Relaxed structures: K(110) on NbC(110) (rock salt structure)

The metal film is strained to fit the substrate, and the learned potential PET-MAD placed it. DFT then relaxed the substrate's upper half and the film's two nearest planes, with the rest of the film rigid.

The interface (48 C, 24 K and 48 Nb atoms), relaxed in r2SCAN+rVV10:
120
Lattice="-9.4936 -4.4753 0 6.3291 -8.9506 0 0 0 33.0364" pbc="T T F"
C -4.747 -8.95 5.5
C -1.582 -8.95 5.5
C 1.582 -8.95 5.5
C 4.747 -8.95 5.5
C -7.911 -4.475 5.5
C -4.747 -4.475 5.5
C -1.582 -4.475 5.5
C 1.582 -4.475 5.5
Nb -1.582 -11.188 5.678
Nb -4.747 -6.713 5.678
Nb -1.582 -6.713 5.678
Nb 1.582 -6.713 5.678
Nb 4.747 -6.713 5.678
Nb -4.747 -2.238 5.678
Nb -1.582 -2.237 5.678
Nb 1.582 -2.237 5.678
C -3.164 -11.188 7.043
C 0 -11.188 7.043
Nb -3.165 -8.95 6.979
Nb 0 -8.95 6.979
Nb 3.164 -8.95 6.979
C -6.329 -6.713 7.043
C -3.164 -6.713 7.043
C 0 -6.713 7.043
C 3.165 -6.713 7.043
Nb -6.329 -4.475 6.979
Nb -3.165 -4.475 6.979
Nb 0 -4.475 6.979
Nb 3.164 -4.475 6.979
C -3.164 -2.237 7.043
C 0 -2.237 7.043
Nb 0 0 6.979
Nb -1.582 -11.188 8.652
C -4.747 -8.951 8.652
C -1.582 -8.951 8.652
C 1.582 -8.951 8.652
C 4.747 -8.951 8.652
Nb -4.747 -6.713 8.652
Nb -1.582 -6.713 8.652
Nb 1.582 -6.713 8.652
Nb 4.747 -6.713 8.652
C -7.911 -4.475 8.652
C -4.747 -4.475 8.652
C -1.582 -4.475 8.652
C 1.582 -4.475 8.652
Nb -4.747 -2.238 8.652
Nb -1.582 -2.238 8.652
Nb 1.582 -2.238 8.652
C -3.169 -11.186 10.223
C 0.005 -11.183 10.223
Nb -3.163 -8.947 10.246
C -6.333 -6.71 10.223
C -3.16 -6.708 10.223
C 0.004 -6.708 10.237
C 3.161 -6.71 10.237
Nb -6.329 -4.471 10.246
C -3.161 -2.233 10.237
C -0.004 -2.236 10.236
Nb 0.006 -8.946 10.254
Nb 3.165 -8.947 10.263
Nb 6.325 -8.948 10.254
Nb -3.158 -4.47 10.254
Nb 0 -4.472 10.263
Nb 3.16 -4.472 10.254
C -4.75 -8.95 11.835
C -1.578 -8.948 11.835
C -7.914 -4.475 11.835
C -4.744 -4.473 11.835
Nb -1.582 -11.187 11.875
C 4.748 -8.951 11.855
C 1.582 -8.947 11.855
Nb -4.746 -6.711 11.876
Nb -1.578 -6.711 11.888
Nb 1.583 -6.712 11.908
Nb 4.743 -6.713 11.888
C -1.581 -4.472 11.855
C 1.583 -4.476 11.854
Nb -4.742 -2.235 11.888
Nb -1.582 -2.236 11.907
Nb 1.579 -2.237 11.888
Nb -3.157 -13.42 13.226
Nb -3.165 -8.95 13.201
Nb -0.006 -8.953 13.226
Nb -6.322 -8.942 13.226
Nb 3.165 -8.949 13.244
Nb -6.328 -4.472 13.202
Nb -3.171 -4.479 13.226
Nb 0.001 -4.474 13.244
C -3.15 -11.185 13.393
C -0.013 -11.188 13.394
C -6.315 -6.712 13.394
C -3.177 -6.712 13.394
C -0.014 -6.712 13.47
C 3.18 -6.711 13.47
C -3.179 -2.237 13.468
C 0.017 -2.235 13.468
K 1.583 -6.693 15.833
K -1.576 -2.25 15.815
K -4.292 -11.158 15.868
K 1.108 -11.205 15.889
K -2.049 -6.769 15.878
K -7.408 -6.648 15.899
K -1.739 -12.215 19.737
K -4.12 -4.926 19.774
K -5.21 -9.307 19.878
K 3.295 -9.345 19.863
K -0.621 -7.792 20.023
K 0.329 -3.323 19.983
K 0.728 -10.798 23.756
K -2.964 -8.56 23.756
K 5.475 -8.56 23.756
K -6.656 -6.322 23.756
K 1.783 -6.322 23.756
K -1.909 -4.085 23.756
K -1.645 -11.917 27.505
K -5.337 -9.679 27.505
K 3.101 -9.679 27.505
K -0.591 -7.441 27.505
K -4.282 -5.204 27.505
K 0.464 -2.966 27.505

The strained film alone (24 K atoms), relaxed in r2SCAN+rVV10:
24
Lattice="-9.4936 -4.4753 0 6.3291 -8.9506 0 0 0 33.0364" pbc="T T F"
K -3.812 -11.888 15.913
K -2.75 -7.423 15.928
K -1.656 -2.953 15.952
K 0.54 -10.553 16.251
K -6.819 -6.076 16.264
K 1.563 -6.06 16.339
K -5.105 -9.308 19.759
K 3.322 -9.311 19.756
K -4.051 -4.831 19.75
K -1.699 -12.186 19.953
K -0.647 -7.716 19.986
K 0.42 -3.22 20.002
K 0.728 -10.798 23.756
K -2.964 -8.56 23.756
K 5.475 -8.56 23.756
K -6.656 -6.322 23.756
K 1.783 -6.322 23.756
K -1.909 -4.085 23.756
K -1.645 -11.917 27.505
K -5.337 -9.679 27.505
K 3.101 -9.679 27.505
K -0.591 -7.441 27.505
K -4.282 -5.204 27.505
K 0.464 -2.966 27.505

The substrate's slab alone (48 C and 48 Nb atoms), relaxed in r2SCAN+rVV10:
96
Lattice="-9.4936 -4.4753 0 6.3291 -8.9506 0 0 0 33.0364" pbc="T T F"
C -4.747 -8.95 5.5
C -1.582 -8.95 5.5
C 1.582 -8.95 5.5
C 4.747 -8.95 5.5
C -7.911 -4.475 5.5
C -4.747 -4.475 5.5
C -1.582 -4.475 5.5
C 1.582 -4.475 5.5
Nb -1.582 -11.188 5.678
Nb -4.747 -6.713 5.678
Nb -1.582 -6.713 5.678
Nb 1.582 -6.713 5.678
Nb 4.747 -6.713 5.678
Nb -4.747 -2.238 5.678
Nb -1.582 -2.237 5.678
Nb 1.582 -2.237 5.678
C -3.164 -11.188 7.043
C 0 -11.188 7.043
Nb -3.165 -8.95 6.979
Nb 0 -8.95 6.979
Nb 3.164 -8.95 6.979
C -6.329 -6.713 7.043
C -3.164 -6.713 7.043
C 0 -6.713 7.043
C 3.165 -6.713 7.043
Nb -6.329 -4.475 6.979
Nb -3.165 -4.475 6.979
Nb 0 -4.475 6.979
Nb 3.164 -4.475 6.979
C -3.164 -2.237 7.043
C 0 -2.237 7.043
Nb 0 0 6.979
Nb -1.582 -11.188 8.652
C -4.747 -8.951 8.652
C -1.582 -8.951 8.652
C 1.582 -8.951 8.652
C 4.747 -8.951 8.652
Nb -4.747 -6.713 8.652
Nb -1.582 -6.713 8.652
Nb 1.582 -6.713 8.652
Nb 4.747 -6.713 8.652
C -7.911 -4.475 8.652
C -4.747 -4.475 8.652
C -1.582 -4.475 8.652
C 1.582 -4.475 8.652
Nb -4.747 -2.238 8.652
Nb -1.582 -2.238 8.652
Nb 1.582 -2.238 8.652
C -3.165 -11.189 10.218
C 0 -11.189 10.218
C -6.329 -6.713 10.218
C -3.165 -6.713 10.218
C 0 -6.713 10.218
C 3.165 -6.713 10.218
C -3.164 -2.238 10.218
C 0 -2.238 10.218
Nb -3.165 -8.951 10.263
Nb 0 -8.951 10.263
Nb 3.164 -8.951 10.263
Nb -6.329 -4.476 10.263
Nb -3.165 -4.476 10.263
Nb 0 -4.476 10.263
Nb 3.164 -4.476 10.263
Nb 0 0 10.263
Nb -1.583 -11.189 11.906
C -4.747 -8.951 11.855
C -1.583 -8.951 11.855
C 1.582 -8.951 11.855
C 4.746 -8.951 11.855
Nb -4.747 -6.713 11.906
Nb -1.583 -6.713 11.906
Nb 1.582 -6.713 11.906
Nb 4.746 -6.713 11.906
C -7.912 -4.476 11.855
C -4.747 -4.476 11.855
C -1.583 -4.476 11.855
C 1.582 -4.476 11.855
Nb -4.747 -2.238 11.906
Nb -1.583 -2.238 11.906
Nb 1.582 -2.238 11.906
Nb -3.165 -8.951 13.22
Nb 0 -8.951 13.22
Nb 3.164 -8.951 13.22
Nb -6.329 -4.475 13.22
Nb -3.165 -4.475 13.22
Nb 0 -4.475 13.22
Nb 3.164 -4.475 13.22
Nb 0 0 13.22
C -3.165 -11.189 13.386
C 0 -11.189 13.386
C -6.329 -6.713 13.386
C -3.165 -6.713 13.386
C 0 -6.713 13.386
C 3.164 -6.713 13.386
C -3.165 -2.238 13.386
C 0 -2.238 13.386

The strained film alone (24 K atoms), relaxed in r2SCAN+rVV10:
24
Lattice="-9.4936 -4.4753 0 6.3291 -8.9506 0 0 0 33.0364" pbc="T T F"
K 0.671 -10.859 15.631
K -3.021 -8.622 15.631
K 5.418 -8.622 15.631
K -6.713 -6.384 15.631
K 1.726 -6.384 15.631
K -1.966 -4.146 15.631
K -1.702 -11.978 19.38
K -5.394 -9.741 19.38
K 3.044 -9.741 19.38
K -0.648 -7.503 19.38
K -4.34 -5.265 19.38
K 0.407 -3.028 19.38
K 0.671 -10.859 23.128
K -3.021 -8.622 23.128
K 5.418 -8.622 23.128
K -6.713 -6.384 23.128
K 1.726 -6.384 23.128
K -1.966 -4.146 23.128
K -1.702 -11.978 26.877
K -5.394 -9.741 26.877
K 3.044 -9.741 26.877
K -0.648 -7.503 26.877
K -4.34 -5.265 26.877
K 0.407 -3.028 26.877
